Relaxed structures: Fm-3m Pt(110) on Fd-3m YIr2(110)

4 cells of Pt(110) on 1 of YIr2(110), with [1-10] along [1-10]; the film is strained by −4.5% and −4.5% in the plane and +9.0% along its normal. The learned potential PET-MAD placed the film on the substrate, for up to three pairs of terminations. DFT then relaxed up to 6 Å on each side of the interface, with the rest of the substrate held and the rest of the film rigid, and the same atoms of each slab alone.

The interface (20 Ir, 36 Pt and 10 Y atoms), relaxed in r2SCAN+rVV10:
66
Lattice="5.3129 0 0 0 7.5136 0 0 0 38.4" pbc="T T F"
Y 0.009 2.041 6.585
Y 2.666 7.357 6.587
Ir 1.335 4.7 6.767
Ir 3.994 4.692 6.767
Ir 2.66 2.734 7.73
Ir 0.002 6.661 7.727
Ir 1.332 0.938 9.164
Ir 3.986 0.94 9.165
Y 0.004 3.767 9.238
Y 2.66 5.625 9.238
Ir 2.658 2.808 10.459
Ir 0.001 6.583 10.457
Y 2.656 0 11.816
Y 0 1.878 11.816
Ir 1.328 4.696 11.816
Ir 3.985 4.696 11.816
Ir 2.656 2.818 13.144
Ir 0 6.574 13.144
Ir 1.327 0.939 14.504
Ir 3.984 0.939 14.504
Y 5.312 3.748 14.515
Y 2.656 5.644 14.514
Ir 2.656 2.7 15.834
Ir 5.312 6.691 15.834
Ir 1.327 4.696 17.043
Ir 3.984 4.696 17.043
Y 5.312 2.038 17.366
Y 2.655 7.354 17.365
Ir 2.655 2.815 18.384
Ir 5.311 6.575 18.385
Pt 1.327 0.939 19.724
Pt 3.983 0.938 19.724
Pt 1.326 4.695 19.736
Pt 3.983 4.695 19.736
Pt 2.655 2.826 21.201
Pt 5.311 6.564 21.201
Pt 5.311 2.833 21.264
Pt 2.655 6.557 21.264
Pt 1.326 0.938 22.728
Pt 3.983 0.938 22.728
Pt 1.326 4.695 22.758
Pt 3.983 4.695 22.758
Pt 2.653 2.805 24.266
Pt 5.31 2.814 24.256
Pt 2.653 6.575 24.256
Pt 5.31 6.584 24.265
Pt 1.324 0.938 25.776
Pt 3.981 0.938 25.776
Pt 1.324 4.695 25.776
Pt 3.981 4.695 25.776
Pt 2.654 2.818 27.297
Pt 5.31 2.818 27.297
Pt 2.654 6.575 27.297
Pt 5.31 6.575 27.297
Pt 1.328 0.941 28.834
Pt 3.984 0.941 28.834
Pt 1.328 4.697 28.834
Pt 3.984 4.697 28.834
Pt 0.001 2.818 30.387
Pt 2.657 2.818 30.387
Pt 0.001 6.575 30.387
Pt 2.657 6.575 30.387
Pt 1.332 0.941 31.781
Pt 3.988 0.941 31.781
Pt 1.332 4.698 31.781
Pt 3.988 4.698 31.781

The slab of Fd-3m YIr2(110) alone (20 Ir and 10 Y atoms), relaxed in r2SCAN+rVV10:
30
Lattice="5.3129 0 0 0 7.5136 0 0 0 25.6" pbc="T T F"
Y 0.009 2.041 6.933
Y 2.666 7.357 6.935
Ir 1.335 4.7 7.116
Ir 3.994 4.692 7.116
Ir 2.66 2.734 8.078
Ir 0.002 6.661 8.075
Ir 1.332 0.938 9.512
Ir 3.986 0.94 9.514
Y 0.004 3.767 9.586
Y 2.66 5.625 9.586
Ir 2.658 2.808 10.807
Ir 0.001 6.583 10.806
Y 2.656 0 12.164
Y 0 1.878 12.164
Ir 1.328 4.696 12.164
Ir 3.985 4.696 12.164
Ir 2.656 2.818 13.492
Ir 0 6.574 13.492
Ir 1.328 0.94 14.846
Ir 3.985 0.939 14.851
Y 0 3.752 14.892
Y 2.657 5.641 14.892
Ir 2.656 2.791 16.127
Ir 0.001 6.602 16.127
Ir 1.329 4.697 17.463
Ir 3.985 4.697 17.461
Y 0 1.965 17.709
Y 2.656 7.428 17.707
Ir 2.657 2.721 18.66
Ir 0 6.671 18.66

The strained slab of Fm-3m Pt(110) alone (36 Pt atoms), relaxed in r2SCAN+rVV10:
36
Lattice="5.3129 0 0 0 7.5136 0 0 0 25.6" pbc="T T F"
Pt 1.327 0.934 6.822
Pt 3.983 0.934 6.822
Pt 1.327 4.691 6.822
Pt 3.983 4.691 6.822
Pt 2.654 2.812 8.211
Pt 5.31 2.812 8.211
Pt 2.654 6.569 8.211
Pt 5.31 6.569 8.211
Pt 1.323 0.934 9.758
Pt 3.98 0.934 9.758
Pt 1.323 4.691 9.758
Pt 3.98 4.691 9.758
Pt 2.65 2.812 11.275
Pt 5.307 2.812 11.275
Pt 2.65 6.569 11.275
Pt 5.307 6.569 11.275
Pt 1.322 0.934 12.797
Pt 3.978 0.934 12.797
Pt 1.322 4.691 12.797
Pt 3.978 4.691 12.797
Pt 2.651 2.814 14.317
Pt 5.308 2.814 14.317
Pt 2.651 6.571 14.317
Pt 5.308 6.571 14.317
Pt 1.325 0.936 15.854
Pt 3.982 0.936 15.854
Pt 1.325 4.693 15.854
Pt 3.982 4.693 15.854
Pt 2.655 2.813 17.408
Pt 5.311 2.813 17.408
Pt 2.655 6.57 17.408
Pt 5.311 6.57 17.408
Pt 1.33 0.937 18.802
Pt 3.986 0.937 18.802
Pt 1.33 4.693 18.802
Pt 3.986 4.693 18.802

The interface (20 Ir, 36 Pt and 10 Y atoms), relaxed in r2SCAN+rVV10:
66
Lattice="5.3129 0 0 0 7.5136 0 0 0 40.32" pbc="T T F"
Ir 2.671 2.951 7.017
Y 0.003 3.569 7.985
Y 2.659 5.704 8.099
Ir 1.335 0.931 8.326
Ir 3.989 0.931 8.326
Ir 0.002 6.498 9.335
Ir 2.658 2.82 9.554
Y 5.311 1.883 10.828
Ir 1.316 4.687 10.787
Ir 3.998 4.69 10.78
Y 2.655 7.486 10.83
Ir 0 6.569 12.102
Ir 2.657 2.826 12.161
Ir 1.328 0.939 13.463
Ir 3.985 0.939 13.463
Y 0 3.757 13.463
Y 2.656 5.635 13.463
Ir 2.656 2.808 14.802
Ir 0 6.575 14.782
Y 5.312 1.941 16.072
Y 2.655 7.496 16.145
Ir 1.327 4.701 16.166
Ir 3.983 4.702 16.166
Ir 2.655 2.871 17.433
Ir 5.311 6.599 17.398
Ir 1.269 0.995 18.61
Ir 4.039 0.994 18.611
Y 5.309 3.704 18.895
Y 2.652 6.01 19.199
Ir 2.653 2.672 20.055
Pt 1.31 0.698 21.222
Pt 3.995 0.699 21.223
Pt 1.31 4.605 21.268
Pt 3.995 4.606 21.268
Pt 5.309 2.634 22.737
Pt 5.309 6.437 22.698
Pt 2.652 2.639 22.753
Pt 2.652 6.436 22.765
Pt 1.321 4.542 24.243
Pt 3.982 4.542 24.243
Pt 1.32 0.783 24.261
Pt 3.982 0.783 24.261
Pt 2.65 2.667 25.774
Pt 5.307 2.672 25.756
Pt 2.65 6.417 25.764
Pt 5.307 6.419 25.765
Pt 1.321 0.786 27.284
Pt 3.978 0.786 27.284
Pt 1.321 4.543 27.284
Pt 3.978 4.543 27.284
Pt 2.651 2.667 28.804
Pt 5.307 2.667 28.804
Pt 2.651 6.423 28.804
Pt 5.307 6.423 28.804
Pt 1.325 0.789 30.341
Pt 3.981 0.789 30.341
Pt 1.325 4.545 30.341
Pt 3.981 4.545 30.341
Pt 2.654 2.666 31.895
Pt 5.311 2.666 31.895
Pt 2.654 6.423 31.895
Pt 5.311 6.423 31.895
Pt 1.329 0.789 33.288
Pt 3.986 0.789 33.288
Pt 1.329 4.546 33.288
Pt 3.986 4.546 33.288

The slab of Fd-3m YIr2(110) alone (20 Ir and 10 Y atoms), relaxed in r2SCAN+rVV10:
30
Lattice="5.3129 0 0 0 7.5136 0 0 0 25.92" pbc="T T F"
Ir 2.671 2.951 6.509
Y 0.003 3.569 7.478
Y 2.659 5.704 7.592
Ir 1.335 0.931 7.818
Ir 3.989 0.931 7.818
Ir 0.002 6.498 8.828
Ir 2.658 2.82 9.046
Y 5.311 1.883 10.32
Ir 1.316 4.687 10.279
Ir 3.998 4.69 10.272
Y 2.655 7.486 10.322
Ir 0 6.569 11.595
Ir 2.657 2.826 11.654
Ir 1.328 0.939 12.956
Ir 3.985 0.939 12.956
Y 0 3.757 12.956
Y 2.656 5.635 12.956
Ir 2.656 2.802 14.282
Ir 0 6.595 14.321
Y 0 1.89 15.605
Ir 1.317 4.687 15.626
Ir 3.995 4.687 15.626
Y 2.656 7.511 15.609
Ir 2.657 2.817 16.863
Ir 0 6.541 17.02
Ir 1.334 0.946 18.118
Ir 3.98 0.946 18.119
Y 2.656 5.68 18.27
Y 0 3.562 18.437
Ir 2.656 2.989 19.404

The interface (20 Ir, 36 Pt and 10 Y atoms), relaxed in r2SCAN+rVV10:
66
Lattice="5.3129 0 0 0 7.5136 0 0 0 40.32" pbc="T T F"
Ir 2.666 2.931 7.243
Ir 0.011 6.468 7.24
Y 0.003 3.662 8.205
Y 2.659 5.728 8.205
Ir 1.336 0.942 8.446
Ir 3.987 0.936 8.441
Ir 2.658 2.835 9.774
Ir 0 6.557 9.771
Y 5.311 1.878 11.035
Ir 1.327 4.693 11.043
Ir 3.988 4.697 11.041
Y 2.656 7.51 11.034
Ir 2.656 2.818 12.417
Ir 0 6.574 12.417
Ir 1.328 0.939 13.746
Ir 3.985 0.939 13.746
Y 0 3.757 13.746
Y 2.656 5.635 13.746
Ir 2.655 2.762 15.125
Ir 5.31 6.63 15.124
Y 2.653 0.021 16.438
Y 5.31 1.859 16.438
Ir 1.325 4.695 16.392
Ir 3.983 4.696 16.392
Ir 2.652 2.753 17.727
Ir 5.309 6.639 17.726
Y 0.002 3.82 18.954
Y 2.658 5.571 18.951
Ir 1.341 0.925 19.176
Ir 3.998 0.952 19.177
Pt 2.651 2.965 20.465
Pt 5.308 6.425 20.465
Pt 5.307 2.459 21.165
Pt 2.651 6.932 21.163
Pt 1.322 4.694 22.145
Pt 3.978 4.696 22.145
Pt 1.321 0.937 22.76
Pt 3.978 0.938 22.76
Pt 2.649 2.981 23.947
Pt 5.305 6.408 23.947
Pt 5.306 2.949 23.966
Pt 2.649 6.439 23.965
Pt 1.319 0.936 25.504
Pt 3.975 0.938 25.504
Pt 1.319 4.694 25.539
Pt 3.976 4.694 25.539
Pt 2.645 2.816 27.024
Pt 5.302 2.816 27.024
Pt 2.645 6.573 27.024
Pt 5.302 6.573 27.024
Pt 1.318 0.939 28.545
Pt 3.975 0.939 28.545
Pt 1.318 4.696 28.545
Pt 3.975 4.696 28.545
Pt 2.649 2.818 30.082
Pt 5.305 2.818 30.082
Pt 2.649 6.575 30.082
Pt 5.305 6.575 30.082
Pt 1.322 0.939 31.635
Pt 3.978 0.939 31.635
Pt 1.322 4.696 31.635
Pt 3.978 4.696 31.635
Pt 2.653 2.819 33.029
Pt 5.31 2.819 33.029
Pt 2.653 6.576 33.029
Pt 5.31 6.576 33.029

The slab of Fd-3m YIr2(110) alone (20 Ir and 10 Y atoms), relaxed in r2SCAN+rVV10:
30
Lattice="5.3129 0 0 0 7.5136 0 0 0 25.6" pbc="T T F"
Ir 2.666 2.931 6.939
Ir 0.011 6.468 6.936
Y 0.003 3.662 7.901
Y 2.659 5.728 7.901
Ir 1.336 0.942 8.142
Ir 3.987 0.936 8.137
Ir 2.658 2.835 9.47
Ir 0 6.557 9.467
Y 5.311 1.878 10.731
Ir 1.327 4.693 10.739
Ir 3.988 4.697 10.737
Y 2.656 7.51 10.73
Ir 2.656 2.818 12.114
Ir 0 6.574 12.114
Ir 1.328 0.939 13.442
Ir 3.985 0.939 13.442
Y 0 3.757 13.442
Y 2.656 5.635 13.442
Ir 2.656 2.788 14.827
Ir 0 6.604 14.827
Y 2.656 0.018 16.028
Y 0 1.861 16.027
Ir 1.328 4.696 16.11
Ir 3.985 4.696 16.11
Ir 2.657 2.859 17.494
Ir 0 6.533 17.494
Ir 1.33 0.939 18.552
Ir 3.986 0.94 18.552
Y 0.001 3.611 18.641
Y 2.657 5.782 18.641
